Relaxed crystal structures

TiO2 (Im-3m), relaxed in r2SCAN+U:
{"group": "Im-3m", "cell": {"a": 10.113}, "sites": [["Ti", "12d", 0.25, 0, 0.5], ["O", "24h", 0, 0.3546, 0.3546]]}

TiSiO4 (P3121), relaxed in r2SCAN+U:
{"group": "P3_121", "cell": {"a": 5.264, "c": 11.552}, "sites": [["Ti", "3a", 0.4677, 0, "1/3"], ["Si", "3b", 0.4674, 0, "5/6"], ["O", "6c", 0.4203, 0.2853, 0.3989], ["O", "6c", 0.4166, 0.2547, 0.8883]]}

Li2TiSiO5 (P-1), no spin, relaxed in r2SCAN+U:
{"group": "P-1", "cell": {"a": 6.395, "b": 6.464, "c": 5.971, "alpha": 126.29, "beta": 103.22, "gamma": 90.5}, "sites": [["Ti", "2i", 0.2747, 0.318, 0.1127], ["Si", "2i", 0.2477, 0.7341, -0.0227], ["O", "2i", 0.1951, 0.147, 0.7418], ["O", "2i", 0.2822, 0.05, 0.1622], ["O", "2i", 0.5996, 0.3977, 0.242], ["O", "2i", 0.3129, 0.686, 0.2236], ["O", "2i", 1.006, 0.3998, 0.2133], ["Li", "2i", 0.0818, 0.7789, 0.4261], ["Li", "2i", 0.6196, 0.7762, 0.4267]]}

TiO(SO4) (P4/nmm), no spin, relaxed in r2SCAN+U:
{"group": "P4/nmm", "origin": 2, "cell": {"a": 6.403, "c": 3.963}, "sites": [["Ti", "2c", 0.25, 0.25, 0.1436], ["S", "2a", 0.75, 0.25, 0], ["O", "2c", 0.25, 0.25, 0.7235], ["O", "8i", 0.25, 0.563, 0.2167]]}

Li2TiSiO5 (P-1), relaxed in r2SCAN+U:
{"group": "P-1", "cell": {"a": 6.396, "b": 6.465, "c": 5.633, "alpha": 121.34, "beta": 104.63, "gamma": 89.5}, "sites": [["Ti", "2i", 0.2748, 0.2948, 0.1127], ["Si", "2i", 0.2477, 0.7431, -0.0228], ["O", "2i", 0.1951, 0.0947, 0.7418], ["O", "2i", 0.3129, 0.0375, 0.2237], ["O", "2i", 0.5997, 0.3444, 0.2422], ["O", "2i", 0.2822, 0.6122, 0.1621], ["O", "2i", 1.0061, 0.3134, 0.2133], ["Li", "2i", -0.0818, 0.8529, 0.5739], ["Li", "2i", 0.3805, 0.8495, 0.5733]]}
